Relaxed surfaces of HgGa2O4 (Pnma)

Miller indices refer to the conventional cell with roughly a = 8.9 Å, b = 3.0 Å, c = 12.6 Å. A slab's termination, or an adsorbate's site, needn't be the most stable one. Unless it was free, the lattice is the bulk crystal's, which may come from another functional.

A (001) slab (8 Ga, 4 Hg and 16 O atoms), relaxed in r2SCAN:
28
Lattice="2.9491 0 0 0 8.9075 0 0 0 27.0418" pbc="T T F"
O 2.212 0.496 7.351
Hg 2.212 2.378 7.971
O 2.212 4.295 8.584
Ga 2.212 8.432 8.874
O 2.212 6.632 9.168
Ga 0.737 5.345 9.304
O 0.737 0.141 9.825
O 2.212 2.481 11.094
O 0.737 4.967 11.183
Ga 0.737 1.277 11.275
Ga 2.212 4.124 12.098
O 2.212 0.336 12.22
Hg 2.212 7.31 12.734
O 0.737 3.416 13.413
O 2.212 5.492 13.629
Hg 0.737 1.597 14.307
O 0.737 8.572 14.821
Ga 0.737 4.784 14.944
Ga 2.212 7.631 15.767
O 2.212 3.94 15.859
O 0.737 6.426 15.948
O 2.212 8.767 17.217
Ga 2.212 3.563 17.737
O 0.737 2.276 17.874
Ga 0.737 0.475 18.168
O 0.737 4.613 18.458
Hg 0.737 6.529 19.071
O 0.737 8.411 19.691

A (101) slab (32 Ga, 16 Hg and 64 O atoms), relaxed in r2SCAN with the first 56 atoms held:
112
Lattice="5.8983 0 0 0 15.4344 0 0 0 29.9029" pbc="T T F"
O 0.737 8.318 11.437
O 3.686 8.318 11.437
Ga 2.212 3.802 11.785
Ga 5.161 3.802 11.785
O 2.212 5.893 12.113
O 5.161 5.893 12.113
O 2.212 10.773 12.132
O 5.161 10.773 12.132
O 2.212 13.368 12.284
O 5.161 13.368 12.284
Ga 0.737 11.971 12.425
Ga 3.686 11.971 12.425
Ga 2.212 8.96 12.503
Ga 5.161 8.96 12.503
O 0.737 3.678 13.012
O 3.686 3.678 13.012
Hg 2.212 15.194 13.189
Hg 5.161 15.194 13.189
O 0.737 8.753 13.832
O 3.686 8.753 13.832
Hg 2.212 6.136 14.136
Hg 5.161 6.136 14.136
O 2.212 1.401 14.349
O 5.161 1.401 14.349
O 0.737 11.921 14.344
O 3.686 11.921 14.344
Ga 0.737 2.723 14.597
Ga 3.686 2.723 14.597
Ga 2.212 12.711 15.306
Ga 5.161 12.711 15.306
O 2.212 3.513 15.559
O 5.161 3.513 15.559
O 0.737 14.034 15.554
O 3.686 14.034 15.554
Hg 0.737 9.298 15.766
Hg 3.686 9.298 15.766
O 2.212 6.681 16.071
O 5.161 6.681 16.071
Hg 0.737 0.24 16.714
Hg 3.686 0.24 16.714
O 2.212 11.756 16.891
O 5.161 11.756 16.891
Ga 0.737 6.474 17.4
Ga 3.686 6.474 17.4
Ga 2.212 3.463 17.478
Ga 5.161 3.463 17.478
O 0.737 2.067 17.619
O 3.686 2.067 17.619
O 0.737 4.661 17.771
O 3.686 4.661 17.771
O 0.737 9.541 17.79
O 3.686 9.541 17.79
Ga 0.737 11.632 18.118
Ga 3.686 11.632 18.118
O 2.212 7.117 18.466
O 5.161 7.117 18.466
O 0.666 6.556 7.123
O 3.62 6.296 7.379
Hg 0.391 4.594 7.597
Ga 2.163 7.402 8.032
Ga 5.092 7.423 8.044
O 3.643 8.746 8.135
O 5.767 2.766 8.167
O 0.7 8.746 8.233
Hg 3.368 4.294 8.282
O 2.627 2.309 8.755
Hg 3.673 10.429 9.278
Hg 0.725 10.345 9.445
Ga 0.841 2.415 9.738
O 2.176 6.611 9.69
O 5.169 6.613 9.69
O 0.724 14.736 9.901
Ga 3.567 1.471 10.139
O 3.683 12.378 10.11
O 3.659 14.936 10.177
O 0.734 12.221 10.309
Ga 2.183 13.711 10.278
Ga 5.156 13.73 10.276
O 0.772 4.198 10.533
O 3.689 4.38 10.605
Ga 3.679 6.394 10.845
O 5.179 1.955 10.878
Ga 0.729 6.452 10.866
O 2.101 1.867 11.239
O 3.575 13.568 18.665
Ga 2.204 8.983 19.037
O 0.755 13.48 19.025
Ga 5.154 9.04 19.058
O 5.164 11.054 19.298
O 2.246 11.236 19.37
Ga 0.732 1.704 19.627
Ga 3.657 1.724 19.625
O 2.209 3.213 19.594
O 5.133 0.499 19.726
O 5.158 3.056 19.793
Ga 5.041 13.964 19.764
O 2.199 0.698 20.002
O 0.745 8.821 20.213
O 3.651 8.824 20.213
Ga 2.316 13.02 20.164
Hg 2.2 5.09 20.458
Hg 5.147 5.005 20.626
O 4.102 13.126 21.148
Hg 4.843 11.14 21.621
O 2.175 6.689 21.67
O 1.344 12.668 21.736
O 5.117 6.689 21.768
Ga 0.669 8.011 21.859
Ga 3.637 8.033 21.871
Hg 1.866 10.84 22.306
O 5.095 9.139 22.523
O 2.141 8.878 22.78

A (210) slab (40 Ga, 20 Hg and 80 O atoms), relaxed in r2SCAN:
140
Lattice="10.6833 0 0 0 12.6046 0 0 0 26.4684" pbc="T T F"
O 9.908 0.514 6.876
O 4.566 5.788 6.876
O 2.398 1.339 7.524
O 7.74 4.964 7.524
O 10.409 8.425 7.642
O 5.068 10.482 7.642
Hg 5.927 6.954 7.799
Hg 0.585 11.952 7.799
O 2.851 8.39 7.934
O 8.193 10.517 7.934
Ga 8.881 1.394 8.063
Ga 3.54 4.909 8.063
Hg 4.093 0.688 8.406
O 7.191 2.136 8.439
Ga 1.247 2.426 8.421
Ga 6.588 3.876 8.421
O 1.849 4.166 8.439
Hg 9.435 5.614 8.406
Ga 8.902 8.946 8.453
Ga 3.56 9.961 8.453
Ga 1.22 8.014 8.582
Ga 6.562 10.893 8.582
O 10.058 2.715 8.706
O 4.717 3.587 8.706
O 7.365 7.868 8.945
O 2.023 11.039 8.945
O 0.372 6.412 9.417
O 5.713 12.495 9.417
O 8.445 0.276 9.535
O 3.103 6.026 9.535
O 1.003 1.555 10.11
O 6.345 4.747 10.11
Ga 6.943 1.278 10.262
Ga 1.601 5.024 10.262
O 1.401 8.594 10.396
O 9.266 8.778 10.362
O 3.925 10.129 10.362
O 6.743 10.313 10.396
Hg 4.469 7.126 10.481
Hg 9.811 11.781 10.481
Ga 10.074 2.499 10.688
Ga 4.732 3.804 10.688
Ga 7.467 8.684 10.887
Ga 2.125 10.223 10.887
O 5.384 2.117 11.042
O 0.042 4.186 11.042
Hg 2.58 0.821 11.071
O 8.21 2.548 11.132
O 2.869 3.754 11.132
Hg 7.921 5.482 11.071
Ga 10.654 7.699 11.194
Ga 5.312 11.208 11.194
O 5.967 7.763 11.63
O 0.625 11.144 11.63
O 6.674 0.092 11.933
O 1.333 6.21 11.933
O 9.388 6.459 12.037
O 4.047 12.448 12.037
O 10.028 1.523 12.428
O 4.686 4.78 12.428
Ga 5.336 1.367 12.8
Ga 10.678 4.936 12.8
O 7.785 8.824 12.831
O 2.443 10.083 12.831
Hg 2.819 7.165 12.945
Hg 8.16 11.742 12.945
O 10.653 8.488 12.957
O 5.312 10.419 12.957
Ga 8.427 2.443 13.064
Ga 3.085 3.859 13.064
Ga 5.97 8.746 13.404
Ga 0.629 10.161 13.404
Hg 0.895 0.862 13.523
O 3.743 2.185 13.511
O 9.085 4.117 13.511
Hg 6.236 5.44 13.523
O 6.612 2.522 13.637
O 1.27 3.78 13.637
Ga 9.06 7.669 13.669
Ga 3.719 11.238 13.669
O 4.369 7.825 14.041
O 9.71 11.082 14.041
O 5.009 0.157 14.431
O 10.35 6.145 14.431
O 7.723 6.394 14.536
O 2.381 12.513 14.536
O 8.43 1.461 14.839
O 3.088 4.841 14.839
Ga 3.743 1.397 15.275
Ga 9.085 4.906 15.275
O 6.187 8.85 15.336
O 0.845 10.056 15.336
Hg 1.134 7.123 15.397
O 9.013 8.419 15.427
O 3.671 10.488 15.427
Hg 6.475 11.784 15.397
Ga 6.93 2.382 15.581
Ga 1.588 3.921 15.581
Ga 4.323 8.801 15.78
Ga 9.664 10.106 15.78
Hg 9.927 0.824 15.987
Hg 4.586 5.479 15.987
O 2.313 2.292 16.073
O 5.131 2.476 16.107
O 10.472 3.827 16.107
O 7.654 4.01 16.073
Ga 7.454 7.581 16.206
Ga 2.112 11.326 16.206
O 2.711 7.858 16.359
O 8.052 11.049 16.359
O 5.952 6.578 16.933
O 0.61 12.329 16.933
O 3.342 0.109 17.051
O 8.683 6.193 17.051
O 7.032 1.566 17.523
O 1.69 4.736 17.523
O 4.338 9.017 17.763
O 9.68 9.889 17.763
Ga 2.493 1.711 17.887
Ga 7.835 4.591 17.887
Ga 5.495 2.643 18.015
Ga 0.153 3.659 18.015
O 7.206 8.439 18.029
Ga 2.467 8.728 18.048
Ga 7.809 10.178 18.048
O 1.864 10.468 18.029
Hg 10.304 6.991 18.063
Hg 4.962 11.916 18.063
Ga 5.515 7.696 18.405
Ga 0.174 11.211 18.405
O 0.862 2.088 18.534
O 6.204 4.214 18.534
Hg 8.47 0.652 18.669
Hg 3.129 5.65 18.669
O 3.987 2.123 18.826
O 9.329 4.18 18.826
O 1.315 7.641 18.944
O 6.657 11.266 18.944
O 4.489 6.816 19.592
O 9.831 12.091 19.592

A (110) slab (32 Ga, 16 Hg and 64 O atoms), relaxed in r2SCAN:
112
Lattice="9.383 0 0 0 12.6046 0 0 0 26.5522" pbc="T T F"
O 6.443 11.598 6.87
O 3.104 10.951 7.142
Ga 4.817 11.353 7.575
O 0.24 1.21 7.69
O 1.129 8.562 7.814
Hg 2.205 0.881 7.882
Hg 8.072 11.269 7.982
O 4.273 0.573 8.052
Ga 1.879 10.127 8.182
O 7.548 8.522 8.445
Ga 8.705 2.31 8.821
O 8.959 4.053 8.827
Ga 9.242 7.811 8.92
O 4.451 4.875 9.058
O 0.433 11.106 9.051
O 5.253 10.401 9.204
Ga 5.263 1.443 9.316
O 1.12 6.33 9.307
O 6.85 2.274 9.485
Hg 6.327 5.501 9.521
Ga 6.2 8.802 9.588
Hg 2.929 7.164 9.671
O 2.576 10.181 9.977
O 8.06 6.418 10.113
O 3.936 2.249 10.327
Ga 3.439 4.039 10.302
Ga 0.142 4.981 10.305
O 4.739 7.843 10.402
O 8.895 1.457 10.544
Ga 4.107 11.088 10.537
O 5.434 0.051 10.67
O 0.174 8.581 10.655
Ga 0.893 10.251 10.85
Hg 1.31 0.748 10.995
O 1.696 3.936 10.978
Hg 7.26 11.846 11.158
O 6.819 8.841 11.387
Ga 7.53 2.417 11.482
O 3.038 12.459 11.513
O 8.219 4.103 11.622
Ga 8.324 7.641 11.722
O 9.005 11.216 11.908
Ga 4.313 1.363 12.021
O 3.765 4.792 12.008
O 0.319 6.184 12.156
O 4.517 10.387 12.199
Ga 5.181 8.655 12.303
O 5.864 2.408 12.389
Hg 5.545 5.489 12.516
Hg 2.042 7.116 12.648
O 1.675 10.14 12.686
Ga 2.294 3.888 12.885
O 7.243 6.457 12.956
O 2.991 2.188 13.104
O 7.937 1.466 13.249
Ga 8.646 4.923 13.267
O 3.82 7.768 13.304
Ga 3.111 11.226 13.285
O 8.766 8.491 13.448
O 4.514 0.155 13.596
Ga 0.081 10.19 13.667
Hg 0.333 0.814 13.904
O 0.7 3.837 13.866
Hg 6.213 11.791 14.036
Ga 6.576 2.353 14.249
O 5.894 8.71 14.164
O 7.241 4.085 14.354
O 2.055 12.486 14.396
Ga 7.445 7.666 14.532
O 7.992 11.094 14.544
O 2.752 4.914 14.644
Ga 3.434 1.339 14.831
O 3.538 10.405 14.93
O 8.72 6.157 15.04
Ga 4.228 8.719 15.07
O 4.939 2.539 15.165
Hg 4.498 5.544 15.394
Hg 1.064 7.05 15.557
O 0.679 10.239 15.574
Ga 1.481 3.949 15.703
O 2.2 2.279 15.898
O 6.324 6.353 15.882
Ga 7.651 4.786 16.015
O 2.862 7.759 16.008
O 7.019 1.541 16.151
O 7.821 8.552 16.225
Ga 2.232 11.283 16.247
Ga 8.318 10.341 16.25
O 3.697 0.115 16.439
O 9.181 3.879 16.575
Hg 8.828 0.862 16.881
Ga 5.557 2.499 16.964
Hg 5.43 11.803 17.031
O 4.907 8.577 17.067
O 1.255 0.027 17.245
Ga 6.494 7.745 17.236
O 6.504 4.099 17.349
O 1.941 4.804 17.501
O 7.306 11.178 17.494
Ga 2.516 1.509 17.632
Ga 3.052 8.612 17.731
O 2.798 10.355 17.725
O 4.209 2.219 18.108
Ga 0.495 3.824 18.37
O 7.485 6.875 18.5
Hg 3.685 4.966 18.57
O 1.246 2.26 18.738
Hg 0.169 7.183 18.67
O 2.134 7.512 18.862
Ga 6.94 5.051 18.977
O 8.653 4.649 19.41
O 5.314 5.296 19.682
